Relaxed structures from a DFT study of the hcp Ru(0001) / 4 atomic planes of bcc Ta(110) / CsCl-type NiAl(110) junction

They can include metastable forms and reference structures, such as a clean host or a free molecule. Learned potentials proposed many of the starting structures, and made any amorphous part.

The stack (Al40Ni40Ru75Ta48), relaxed in r2SCAN under constraints:
203
Lattice="7.0774 0 0 2.5697 13.107 0 0 0 42" pbc="T T F"
Ru 4.046 0.583 6.5
Ru 6.577 1.457 6.5
Ru 2.03 2.331 6.5
Ru 4.56 3.205 6.5
Ru 7.091 4.078 6.5
Ru 2.544 4.952 6.5
Ru 5.074 5.826 6.5
Ru 7.604 6.7 6.5
Ru 3.057 7.574 6.5
Ru 5.588 8.447 6.5
Ru 8.118 9.321 6.5
Ru 3.571 10.195 6.5
Ru 6.102 11.069 6.5
Ru 8.632 11.943 6.5
Ru 4.085 12.816 6.5
Ru 0 -0.001 8.645
Ru 2.53 0.873 8.645
Ru 5.061 1.747 8.645
Ru 0.514 2.621 8.645
Ru 3.044 3.494 8.645
Ru 5.575 4.368 8.645
Ru 1.028 5.242 8.645
Ru 3.558 6.116 8.645
Ru 6.089 6.99 8.645
Ru 1.542 7.863 8.645
Ru 4.072 8.737 8.645
Ru 6.603 9.611 8.645
Ru 2.056 10.485 8.645
Ru 4.586 11.359 8.645
Ru 7.117 12.232 8.645
Ru 4.043 0.587 10.787
Ru 6.578 1.463 10.787
Ru 2.034 2.338 10.787
Ru 4.565 3.21 10.789
Ru 7.095 4.081 10.792
Ru 2.546 4.952 10.796
Ru 5.074 5.824 10.798
Ru 7.6 6.697 10.796
Ru 3.05 7.57 10.793
Ru 5.577 8.445 10.791
Ru 8.104 9.32 10.788
Ru 3.555 10.193 10.786
Ru 6.086 11.066 10.784
Ru 8.619 11.941 10.784
Ru 4.077 12.817 10.785
Ru 2.52 0.877 12.905
Ru 5.063 1.754 12.92
Ru 0.524 2.625 12.936
Ru 3.058 3.495 12.949
Ru 3.563 6.113 12.947
Ru 6.083 6.991 12.936
Ru 8.603 7.868 12.922
Ru 4.048 8.743 12.915
Ru 6.573 9.614 12.914
Ru 9.1 10.482 12.911
Ru 4.554 11.351 12.904
Ru 7.088 12.225 12.898
Ru 9.625 13.105 12.898
Ru 5.589 4.366 12.955
Ru 1.039 5.237 12.955
Ru 4.041 0.564 15.018
Ru 8.594 11.94 15.042
Ru 4.065 12.803 15.012
Ru 6.589 1.434 15.052
Ru 2.058 2.305 15.095
Ru 4.599 3.183 15.12
Ru 7.134 4.065 15.129
Ru 2.586 4.953 15.121
Ru 5.106 5.841 15.098
Ru 7.618 6.726 15.068
Ru 3.044 7.608 15.054
Ru 5.55 8.487 15.068
Ru 8.066 9.353 15.092
Ru 3.513 10.216 15.103
Ru 6.048 11.079 15.084
Ta 2.736 0.111 17.355
Ta 5.286 1.193 17.359
Ta 0.768 2.278 17.371
Ta 3.336 3.363 17.382
Ta 5.908 4.449 17.382
Ta 1.406 5.538 17.374
Ta 3.987 6.631 17.364
Ta 6.576 7.727 17.361
Ta 2.095 8.831 17.372
Ta 4.687 9.935 17.382
Ta 7.268 11.034 17.374
Ta 2.756 12.131 17.36
Ta 0.495 0.65 19.724
Ta 3.064 1.734 19.735
Ta 5.636 2.813 19.736
Ta 1.123 3.908 19.733
Ta 3.694 4.992 19.727
Ta 6.262 6.086 19.706
Ta 1.76 7.176 19.701
Ta 4.329 8.273 19.696
Ta 6.912 9.381 19.695
Ta 2.412 10.484 19.701
Ta 4.993 11.587 19.709
Ta 7.565 12.675 19.718
Ta 2.796 0.101 22.043
Ta 5.358 1.197 22.046
Ta 1.417 5.535 22.034
Ta 3.974 6.638 22.029
Ta 6.555 7.725 21.99
Ta 2.061 8.825 21.971
Ta 4.663 9.921 21.978
Ta 7.269 11.016 21.984
Ta 2.778 12.122 22.009
Ta 0.841 2.284 22.059
Ta 3.391 3.366 22.055
Ta 5.939 4.449 22.054
Ta 6.083 6.16 24.322
Ta 1.597 7.192 24.344
Ta 4.22 8.335 24.295
Ta 6.904 9.357 24.251
Ta 2.459 10.464 24.267
Ta 5.138 11.499 24.305
Ta 0.681 0.579 24.35
Ta 3.153 1.748 24.427
Ta 5.691 2.781 24.43
Ta 1.053 3.958 24.417
Ta 3.599 4.995 24.42
Ta 7.749 12.636 24.368
Ni 6.938 8.14 26.541
Ni 4.631 9.874 26.468
Ni 4.133 0.136 26.608
Ni 2.482 6.475 26.635
Al 2.251 8.964 26.574
Al 6.985 10.786 26.593
Ni 2.277 11.577 26.596
Al 6.563 0.885 26.742
Ni 1.905 1.711 26.694
Ni 6.908 3.297 26.748
Ni 4.818 4.887 26.676
Al 7.187 5.714 26.735
Al 4.714 7.287 26.735
Al 2.309 4.088 26.837
Al 4.493 12.408 26.763
Al 4.417 2.513 26.856
Al 5.812 9.043 28.618
Ni 8.16 9.86 28.606
Al 3.428 10.662 28.635
Al 3.476 5.748 28.743
Ni 5.871 6.568 28.735
Al 8.2 7.404 28.653
Ni 3.454 8.221 28.664
Ni 5.781 11.486 28.681
Al 8.11 12.317 28.668
Ni 0.801 0.04 28.756
Al 3.211 0.85 28.752
Ni 5.62 1.68 28.822
Al 0.937 2.482 28.799
Al 5.755 4.121 28.793
Ni 1.079 4.928 28.807
Ni 3.341 3.298 28.858
Al 4.603 7.408 30.731
Ni 6.967 8.212 30.714
Al 2.252 9.039 30.707
Ni 4.623 9.849 30.698
Al 6.989 10.658 30.711
Ni 2.272 11.487 30.724
Al 4.637 12.29 30.74
Ni 4.438 0.003 30.759
Al 6.806 0.828 30.789
Ni 2.106 1.636 30.792
Al 4.493 2.472 30.81
Ni 6.878 3.3 30.808
Al 2.182 4.12 30.809
Ni 4.567 4.954 30.79
Al 6.942 5.766 30.778
Ni 2.23 6.586 30.752
Ni 0.923 0.015 32.781
Al 3.295 0.834 32.781
Ni 5.667 1.654 32.781
Al 0.962 2.473 32.781
Ni 3.334 3.292 32.781
Al 5.707 4.111 32.781
Ni 1.002 4.93 32.781
Al 3.374 5.75 32.781
Ni 5.746 6.569 32.781
Al 8.119 7.388 32.781
Ni 3.413 8.207 32.781
Al 5.786 9.026 32.781
Ni 8.158 9.845 32.781
Al 3.453 10.665 32.781
Ni 5.825 11.484 32.781
Al 8.197 12.303 32.781
Ni 4.461 0.015 34.809
Al 6.834 0.834 34.809
Ni 2.129 1.654 34.809
Al 4.501 2.473 34.809
Ni 6.873 3.292 34.809
Al 2.168 4.111 34.809
Ni 4.54 4.93 34.809
Al 6.913 5.75 34.809
Ni 2.208 6.569 34.809
Al 4.58 7.388 34.809
Ni 6.952 8.207 34.809
Al 2.247 9.026 34.809
Ni 4.619 9.845 34.809
Al 6.992 10.665 34.809
Ni 2.286 11.484 34.809
Al 4.659 12.303 34.809

The stack (Al40Ni40Ru75Ta48), relaxed in r2SCAN under constraints:
203
Lattice="7.0774 0 0 2.5697 13.107 0 0 0 42" pbc="T T F"
Ru 4.046 0.583 6.5
Ru 6.577 1.457 6.5
Ru 2.03 2.331 6.5
Ru 4.56 3.205 6.5
Ru 7.091 4.078 6.5
Ru 2.544 4.952 6.5
Ru 5.074 5.826 6.5
Ru 7.604 6.7 6.5
Ru 3.057 7.574 6.5
Ru 5.588 8.447 6.5
Ru 8.118 9.321 6.5
Ru 3.571 10.195 6.5
Ru 6.102 11.069 6.5
Ru 8.632 11.943 6.5
Ru 4.085 12.816 6.5
Ru 0 -0.001 8.645
Ru 2.53 0.873 8.645
Ru 5.061 1.747 8.645
Ru 0.514 2.621 8.645
Ru 3.044 3.494 8.645
Ru 5.575 4.368 8.645
Ru 1.028 5.242 8.645
Ru 3.558 6.116 8.645
Ru 6.089 6.99 8.645
Ru 1.542 7.863 8.645
Ru 4.072 8.737 8.645
Ru 6.603 9.611 8.645
Ru 2.056 10.485 8.645
Ru 4.586 11.359 8.645
Ru 7.117 12.232 8.645
Ru 4.034 0.582 10.79
Ru 6.561 1.456 10.788
Ru 2.014 2.329 10.785
Ru 4.546 3.202 10.784
Ru 7.08 4.078 10.785
Ru 2.538 4.955 10.786
Ru 5.074 5.832 10.787
Ru 7.607 6.707 10.788
Ru 3.063 7.58 10.789
Ru 5.594 8.452 10.791
Ru 8.123 9.323 10.795
Ru 3.573 10.194 10.798
Ru 6.1 11.066 10.798
Ru 8.627 11.939 10.795
Ru 4.077 12.814 10.792
Ru 7.058 0.005 12.918
Ru 2.503 0.878 12.916
Ru 5.03 1.747 12.915
Ru 7.559 2.615 12.909
Ru 3.015 3.487 12.901
Ru 5.55 4.364 12.898
Ru 8.09 5.243 12.902
Ru 3.556 6.122 12.914
Ru 6.096 6.996 12.931
Ru 1.555 7.866 12.945
Ru 4.587 11.358 12.943
Ru 7.106 12.236 12.929
Ru 4.088 8.737 12.954
Ru 6.617 9.607 12.957
Ru 2.065 10.48 12.953
Ru 7.063 4.07 15.027
Ru 2.533 4.937 15.013
Ru 5.079 5.805 15.036
Ru 3.999 0.62 15.085
Ru 6.521 1.483 15.106
Ru 1.973 2.347 15.099
Ru 4.515 3.209 15.066
Ru 7.625 6.675 15.076
Ru 3.092 7.55 15.111
Ru 5.63 8.431 15.129
Ru 8.162 9.315 15.129
Ru 3.611 10.204 15.112
Ru 6.127 11.091 15.085
Ru 8.632 11.975 15.059
Ru 4.058 12.856 15.061
Ta 0.586 1.09 17.382
Ta 3.173 2.193 17.384
Ta 5.743 3.29 17.374
Ta 1.22 4.375 17.362
Ta 3.765 5.459 17.359
Ta 6.318 6.54 17.37
Ta 1.805 7.623 17.379
Ta 4.377 8.711 17.385
Ta 6.953 9.8 17.381
Ta 2.455 10.895 17.368
Ta 5.044 11.994 17.362
Ta 7.64 13.092 17.372
Ta 2.814 0.542 19.7
Ta 5.395 1.65 19.709
Ta 0.888 2.746 19.72
Ta 3.463 3.831 19.728
Ta 6.033 4.915 19.74
Ta 1.529 5.988 19.742
Ta 4.093 7.077 19.74
Ta 6.664 8.157 19.737
Ta 2.155 9.252 19.718
Ta 4.731 10.345 19.71
Ta 7.301 11.442 19.7
Ta 2.805 12.548 19.696
Ta 0.585 1.082 21.985
Ta 3.168 2.187 22.01
Ta 5.754 3.273 22.046
Ta 1.239 4.372 22.049
Ta 4.387 8.706 22.046
Ta 6.946 9.81 22.042
Ta 2.451 10.899 22.002
Ta 5.032 12 21.98
Ta 7.631 13.096 21.983
Ta 3.801 5.456 22.063
Ta 6.353 6.537 22.061
Ta 1.828 7.619 22.063
Ta 2.847 0.536 24.268
Ta 5.526 1.568 24.313
Ta 1.97 9.332 24.334
Ta 7.181 11.513 24.306
Ta 2.787 12.539 24.263
Ta 1.064 2.705 24.37
Ta 3.644 3.751 24.35
Ta 6.121 4.915 24.431
Ta 1.583 5.952 24.436
Ta 4.023 7.126 24.428
Ta 6.567 8.163 24.432
Ta 4.559 10.369 24.358
Ni 7.608 13.074 26.474
Al 0.322 0.88 26.595
Ni 2.7 1.676 26.589
Ni 7.125 3.346 26.62
Ni 5.486 9.684 26.634
Ni 2.847 11.348 26.564
Al 5.234 12.163 26.585
Al 2.464 4.096 26.744
Ni 4.871 4.926 26.694
Ni 7.789 8.102 26.69
Al 3.096 8.927 26.744
Al 4.913 2.517 26.765
Ni 2.794 6.512 26.757
Al 7.707 10.502 26.754
Al 7.383 5.727 26.858
Al 5.276 7.302 26.853
Al 3.839 0.766 28.638
Al 8.792 12.255 28.63
Ni 4.063 13.068 28.612
Ni 6.193 1.59 28.684
Al 1.445 2.417 28.67
Ni 8.853 9.776 28.749
Al 4.106 10.612 28.664
Ni 6.435 11.433 28.676
Ni 3.779 3.249 28.758
Al 6.185 4.062 28.756
Ni 1.514 4.888 28.823
Al 3.909 5.692 28.804
Al 1.65 7.331 28.803
Ni 4.05 8.136 28.82
Al 6.452 8.96 28.754
Ni 6.316 6.509 28.866
Al 0.319 0.763 30.716
Ni 2.68 1.592 30.728
Al 5.044 2.395 30.744
Al 7.58 10.62 30.741
Ni 2.868 11.423 30.724
Al 5.229 12.251 30.715
Ni 7.599 13.061 30.705
Ni 7.416 3.215 30.764
Al 2.705 4.039 30.792
Ni 5.081 4.847 30.798
Al 7.469 5.683 30.816
Ni 2.775 6.509 30.815
Al 5.157 7.332 30.817
Ni 7.543 8.166 30.798
Al 2.842 8.977 30.789
Ni 5.208 9.798 30.761
Al 3.858 0.77 32.788
Ni 6.23 1.589 32.788
Al 1.525 2.408 32.788
Ni 3.898 3.228 32.788
Al 6.27 4.047 32.788
Ni 1.565 4.866 32.788
Al 3.937 5.685 32.788
Ni 6.309 6.504 32.788
Al 1.604 7.323 32.788
Ni 3.976 8.143 32.788
Al 6.349 8.962 32.788
Ni 8.721 9.781 32.788
Al 4.016 10.6 32.788
Ni 6.388 11.419 32.788
Al 8.761 12.239 32.788
Ni 4.055 13.058 32.788
Al 0.319 0.77 34.815
Ni 2.692 1.589 34.815
Al 5.064 2.408 34.815
Ni 7.436 3.228 34.815
Al 2.731 4.047 34.815
Ni 5.103 4.866 34.815
Al 7.476 5.685 34.815
Ni 2.771 6.504 34.815
Al 5.143 7.323 34.815
Ni 7.515 8.143 34.815
Al 2.81 8.962 34.815
Ni 5.182 9.781 34.815
Al 7.555 10.6 34.815
Ni 2.85 11.419 34.815
Al 5.222 12.239 34.815
Ni 7.594 13.058 34.815

The stack (Al40Ni40Ru75Ta48), relaxed in r2SCAN under constraints:
203
Lattice="7.0774 0 0 2.5697 13.107 0 0 0 42" pbc="T T F"
Ru 4.046 0.583 6.5
Ru 6.577 1.457 6.5
Ru 2.03 2.331 6.5
Ru 4.56 3.205 6.5
Ru 7.091 4.078 6.5
Ru 2.544 4.952 6.5
Ru 5.074 5.826 6.5
Ru 7.604 6.7 6.5
Ru 3.057 7.574 6.5
Ru 5.588 8.447 6.5
Ru 8.118 9.321 6.5
Ru 3.571 10.195 6.5
Ru 6.102 11.069 6.5
Ru 8.632 11.943 6.5
Ru 4.085 12.816 6.5
Ru 0 -0.001 8.645
Ru 2.53 0.873 8.645
Ru 5.061 1.747 8.645
Ru 0.514 2.621 8.645
Ru 3.044 3.494 8.645
Ru 5.575 4.368 8.645
Ru 1.028 5.242 8.645
Ru 3.558 6.116 8.645
Ru 6.089 6.99 8.645
Ru 1.542 7.863 8.645
Ru 4.072 8.737 8.645
Ru 6.603 9.611 8.645
Ru 2.056 10.485 8.645
Ru 4.586 11.359 8.645
Ru 7.117 12.232 8.645
Ru 4.03 0.581 10.784
Ru 6.563 1.455 10.784
Ru 2.021 2.331 10.785
Ru 4.556 3.208 10.787
Ru 7.091 4.085 10.787
Ru 2.547 4.959 10.787
Ru 5.079 5.831 10.789
Ru 7.609 6.703 10.792
Ru 3.06 7.574 10.796
Ru 5.588 8.446 10.797
Ru 8.114 9.318 10.795
Ru 3.564 10.192 10.793
Ru 6.091 11.067 10.791
Ru 8.618 11.942 10.789
Ru 4.069 12.815 10.786
Ru 2.499 0.865 12.905
Ru 5.033 1.74 12.898
Ru 7.57 2.618 12.898
Ru 3.034 3.498 12.905
Ru 5.576 4.375 12.92
Ru 1.038 5.247 12.935
Ru 3.572 6.117 12.947
Ru 4.077 8.734 12.946
Ru 6.597 9.613 12.935
Ru 9.117 10.49 12.922
Ru 4.562 11.365 12.916
Ru 7.086 12.236 12.916
Ru 9.615 13.104 12.913
Ru 6.103 6.987 12.954
Ru 1.554 7.859 12.953
Ru 6.538 1.456 15.046
Ru 2.01 2.319 15.015
Ru 4.555 3.186 15.017
Ru 3.994 0.595 15.086
Ru 7.102 4.055 15.051
Ru 2.571 4.927 15.092
Ru 5.113 5.805 15.119
Ru 7.649 6.688 15.128
Ru 3.101 7.575 15.121
Ru 5.62 8.463 15.095
Ru 8.13 9.349 15.067
Ru 3.555 10.231 15.055
Ru 6.063 11.108 15.072
Ru 8.58 11.975 15.095
Ru 4.028 12.837 15.105
Ta 5.213 0.548 17.38
Ta 0.697 1.639 17.365
Ta 3.244 2.72 17.358
Ta 5.791 3.8 17.358
Ta 1.273 4.885 17.369
Ta 3.845 5.973 17.378
Ta 6.42 7.066 17.376
Ta 1.923 8.163 17.368
Ta 4.508 9.259 17.363
Ta 7.099 10.358 17.362
Ta 2.618 11.46 17.375
Ta 5.205 12.563 17.386
Ta 0.36 0.004 19.719
Ta 2.928 1.094 19.736
Ta 5.501 2.169 19.739
Ta 0.989 3.255 19.738
Ta 3.562 4.329 19.733
Ta 6.13 5.418 19.718
Ta 1.628 6.509 19.711
Ta 4.199 7.608 19.701
Ta 6.782 8.716 19.691
Ta 2.284 9.816 19.691
Ta 4.864 10.922 19.699
Ta 7.433 12.02 19.711
Ta 5.212 0.544 22.04
Ta 1.284 4.876 22.043
Ta 3.847 5.978 22.04
Ta 6.433 7.067 22.001
Ta 1.939 8.17 21.978
Ta 4.539 9.265 21.979
Ta 7.138 10.359 21.976
Ta 2.641 11.463 21.998
Ta 5.222 12.55 22.037
Ta 0.694 1.629 22.056
Ta 3.246 2.71 22.054
Ta 5.799 3.791 22.057
Ta 5.95 5.502 24.333
Ta 4.079 7.683 24.301
Ta 6.761 8.713 24.257
Ta 2.313 9.816 24.257
Ta 4.993 10.846 24.303
Ta 3.117 13.027 24.336
Ta 3.025 1.089 24.424
Ta 5.567 2.121 24.425
Ta 0.928 3.3 24.425
Ta 3.471 4.332 24.424
Ta 1.458 6.542 24.355
Ta 7.611 11.986 24.357
Ni 4.53 9.263 26.466
Ni 2.428 5.876 26.616
Ni 6.855 7.546 26.566
Al 2.161 8.35 26.58
Al 6.897 10.177 26.582
Ni 2.203 10.977 26.57
Ni 6.627 12.648 26.614
Al 6.466 0.291 26.734
Ni 1.786 1.119 26.684
Ni 6.785 2.708 26.748
Ni 4.705 4.297 26.683
Al 7.101 5.125 26.735
Al 4.3 1.922 26.847
Al 2.192 3.495 26.846
Al 4.642 6.701 26.752
Al 4.415 11.821 26.753
Al 5.721 8.453 28.625
Ni 8.068 9.262 28.601
Al 3.337 10.07 28.626
Al 3.111 0.259 28.746
Al 3.378 5.157 28.746
Ni 5.782 5.972 28.744
Al 8.114 6.806 28.656
Ni 3.365 7.63 28.67
Ni 5.693 10.894 28.672
Al 8.021 11.718 28.657
Ni 3.276 12.552 28.745
Ni 5.516 1.084 28.812
Al 0.836 1.889 28.795
Al 5.654 3.528 28.795
Ni 0.974 4.332 28.812
Ni 3.244 2.708 28.857
Al 4.513 6.821 30.732
Ni 6.877 7.624 30.716
Al 2.161 8.453 30.706
Ni 4.529 9.262 30.696
Al 6.898 10.072 30.706
Ni 2.181 10.9 30.717
Al 4.546 11.704 30.733
Al 6.715 0.24 30.782
Ni 2.014 1.049 30.789
Al 4.4 1.885 30.807
Ni 6.783 2.709 30.805
Al 2.089 3.533 30.807
Ni 4.475 4.368 30.788
Al 6.851 5.178 30.781
Ni 2.14 6 30.752
Ni 6.918 12.524 30.752
Al 3.205 0.252 32.777
Ni 5.577 1.071 32.777
Al 0.872 1.89 32.777
Ni 3.245 2.709 32.777
Al 5.617 3.529 32.777
Ni 0.912 4.348 32.777
Al 3.284 5.167 32.777
Ni 5.656 5.986 32.777
Al 8.029 6.805 32.777
Ni 3.323 7.624 32.777
Al 5.696 8.444 32.777
Ni 8.068 9.263 32.777
Al 3.363 10.082 32.777
Ni 5.735 10.901 32.777
Al 8.108 11.72 32.777
Ni 3.402 12.54 32.777
Al 6.744 0.252 34.805
Ni 2.039 1.071 34.805
Al 4.411 1.89 34.805
Ni 6.783 2.709 34.805
Al 2.078 3.529 34.805
Ni 4.45 4.348 34.805
Al 6.823 5.167 34.805
Ni 2.118 5.986 34.805
Al 4.49 6.805 34.805
Ni 6.862 7.624 34.805
Al 2.157 8.444 34.805
Ni 4.529 9.263 34.805
Al 6.902 10.082 34.805
Ni 2.197 10.901 34.805
Al 4.569 11.72 34.805
Ni 6.941 12.54 34.805

The stack (Al40Ni40Ru75Ta48), relaxed in r2SCAN under constraints:
203
Lattice="7.0774 0 0 2.5697 13.107 0 0 0 42" pbc="T T F"
Ru 4.046 0.583 6.5
Ru 6.577 1.457 6.5
Ru 2.03 2.331 6.5
Ru 4.56 3.205 6.5
Ru 7.091 4.078 6.5
Ru 2.544 4.952 6.5
Ru 5.074 5.826 6.5
Ru 7.604 6.7 6.5
Ru 3.057 7.574 6.5
Ru 5.588 8.447 6.5
Ru 8.118 9.321 6.5
Ru 3.571 10.195 6.5
Ru 6.102 11.069 6.5
Ru 8.632 11.943 6.5
Ru 4.085 12.816 6.5
Ru 0 -0.001 8.645
Ru 2.53 0.873 8.645
Ru 5.061 1.747 8.645
Ru 0.514 2.621 8.645
Ru 3.044 3.494 8.645
Ru 5.575 4.368 8.645
Ru 1.028 5.242 8.645
Ru 3.558 6.116 8.645
Ru 6.089 6.99 8.645
Ru 1.542 7.863 8.645
Ru 4.072 8.737 8.645
Ru 6.603 9.611 8.645
Ru 2.056 10.485 8.645
Ru 4.586 11.359 8.645
Ru 7.117 12.232 8.645
Ru 4.05 0.584 10.794
Ru 6.577 1.456 10.797
Ru 2.027 2.328 10.796
Ru 4.554 3.202 10.794
Ru 7.08 4.076 10.792
Ru 2.53 4.951 10.79
Ru 5.058 5.825 10.787
Ru 7.588 6.698 10.785
Ru 3.043 7.571 10.784
Ru 5.577 8.447 10.785
Ru 8.113 9.324 10.786
Ru 3.571 10.201 10.787
Ru 6.105 11.076 10.786
Ru 8.637 11.949 10.788
Ru 4.09 12.82 10.79
Ru 5.067 1.743 12.947
Ru 7.589 2.621 12.938
Ru 3.03 3.499 12.925
Ru 5.552 4.375 12.917
Ru 8.076 5.247 12.916
Ru 3.526 6.116 12.914
Ru 6.056 6.983 12.907
Ru 8.59 7.856 12.899
Ru 4.048 8.733 12.897
Ru 6.588 9.613 12.902
Ru 9.131 10.491 12.914
Ru 4.594 11.365 12.929
Ru 7.13 12.235 12.942
Ru 2.543 0.869 12.952
Ru 2.584 13.105 12.95
Ru 5.563 8.438 15.02
Ru 8.108 9.305 15.011
Ru 3.577 10.174 15.037
Ru 4.091 0.58 15.124
Ru 6.613 1.469 15.102
Ru 2.048 2.355 15.073
Ru 4.552 3.238 15.054
Ru 7.057 4.118 15.064
Ru 2.494 4.988 15.087
Ru 5.018 5.85 15.103
Ru 7.549 6.715 15.094
Ru 3.014 7.577 15.058
Ru 6.124 11.044 15.079
Ru 8.669 11.92 15.111
Ru 4.13 12.801 15.126
Ta 0.325 0.007 17.375
Ta 2.904 1.104 17.369
Ta 5.487 2.2 17.362
Ta 0.998 3.299 17.358
Ta 3.594 4.4 17.369
Ta 6.183 5.503 17.383
Ta 1.687 6.595 17.382
Ta 4.253 7.687 17.368
Ta 6.804 8.77 17.358
Ta 2.271 9.85 17.355
Ta 4.828 10.934 17.364
Ta 7.396 12.021 17.374
Ta 5.183 0.548 19.7
Ta 0.689 1.657 19.69
Ta 3.268 2.757 19.688
Ta 5.848 3.863 19.695
Ta 1.34 4.96 19.707
Ta 3.914 6.052 19.715
Ta 6.482 7.143 19.733
Ta 1.977 8.219 19.737
Ta 4.542 9.305 19.736
Ta 7.115 10.378 19.732
Ta 2.607 11.466 19.717
Ta 5.182 12.556 19.71
Ta 0.341 0.006 22.001
Ta 2.925 1.111 21.977
Ta 5.525 2.205 21.976
Ta 1.047 3.3 21.972
Ta 3.628 4.402 21.993
Ta 6.21 5.49 22.032
Ta 1.691 6.593 22.036
Ta 4.84 10.925 22.041
Ta 7.403 12.025 22.038
Ta 4.25 7.678 22.053
Ta 6.802 8.759 22.051
Ta 2.278 9.84 22.054
Ta 5.062 0.622 24.3
Ta 0.664 1.655 24.255
Ta 3.293 2.758 24.252
Ta 5.976 3.786 24.297
Ta 1.52 4.929 24.35
Ta 4.108 5.967 24.326
Ta 2.434 11.548 24.336
Ta 6.588 7.137 24.422
Ta 2.054 8.17 24.419
Ta 4.494 9.348 24.424
Ta 7.035 10.382 24.419
Ta 5.016 12.592 24.355
Ni 5.54 2.215 26.462
Ni 0.797 0.505 26.572
Al 3.177 1.303 26.581
Al 0.834 3.128 26.575
Ni 3.221 3.937 26.556
Ni 7.654 5.605 26.62
Ni 6.018 11.941 26.607
Al 5.436 4.783 26.746
Al 2.973 6.358 26.733
Ni 5.361 7.185 26.679
Ni 3.28 8.774 26.745
Ni 8.278 10.362 26.681
Al 3.605 11.191 26.732
Al 7.874 7.986 26.843
Al 5.767 9.561 26.845
Al 8.231 12.77 26.751
Al 6.737 1.413 28.625
Ni 2.006 2.22 28.599
Al 4.353 3.031 28.621
Ni 4.382 0.59 28.671
Ni 6.71 3.853 28.668
Al 1.962 4.675 28.653
Ni 4.292 5.51 28.74
Al 6.694 6.326 28.744
Al 6.96 11.225 28.744
Ni 9.367 12.037 28.744
Al 4.623 12.87 28.656
Ni 2.02 7.15 28.809
Al 4.418 7.955 28.792
Al 2.159 9.594 28.793
Ni 4.554 10.398 28.811
Ni 6.828 8.777 28.855
Ni 0.817 0.585 30.716
Al 3.178 1.414 30.705
Ni 5.546 2.224 30.694
Al 0.838 3.033 30.704
Ni 3.199 3.861 30.714
Al 5.564 4.665 30.731
Al 8.1 12.889 30.732
Ni 7.936 5.486 30.751
Al 3.225 6.308 30.779
Ni 5.601 7.118 30.788
Al 7.987 7.953 30.805
Ni 3.292 8.776 30.804
Al 5.675 9.602 30.805
Ni 8.062 10.437 30.787
Al 3.361 11.246 30.781
Ni 5.728 12.069 30.752
Ni 4.343 0.587 32.777
Al 6.715 1.406 32.777
Ni 2.01 2.225 32.777
Al 4.382 3.045 32.777
Ni 6.754 3.864 32.777
Al 2.049 4.683 32.777
Ni 4.422 5.502 32.777
Al 6.794 6.321 32.777
Ni 2.089 7.141 32.777
Al 4.461 7.96 32.777
Ni 6.833 8.779 32.777
Al 2.128 9.598 32.777
Ni 4.501 10.417 32.777
Al 6.873 11.237 32.777
Ni 9.245 12.056 32.777
Al 4.54 12.875 32.777
Ni 0.804 0.587 34.805
Al 3.176 1.406 34.805
Ni 5.549 2.225 34.805
Al 0.843 3.045 34.805
Ni 3.216 3.864 34.805
Al 5.588 4.683 34.805
Ni 7.96 5.502 34.805
Al 3.255 6.321 34.805
Ni 5.627 7.141 34.805
Al 8 7.96 34.805
Ni 3.295 8.779 34.805
Al 5.667 9.598 34.805
Ni 8.039 10.417 34.805
Al 3.334 11.237 34.805
Ni 5.706 12.056 34.805
Al 8.079 12.875 34.805
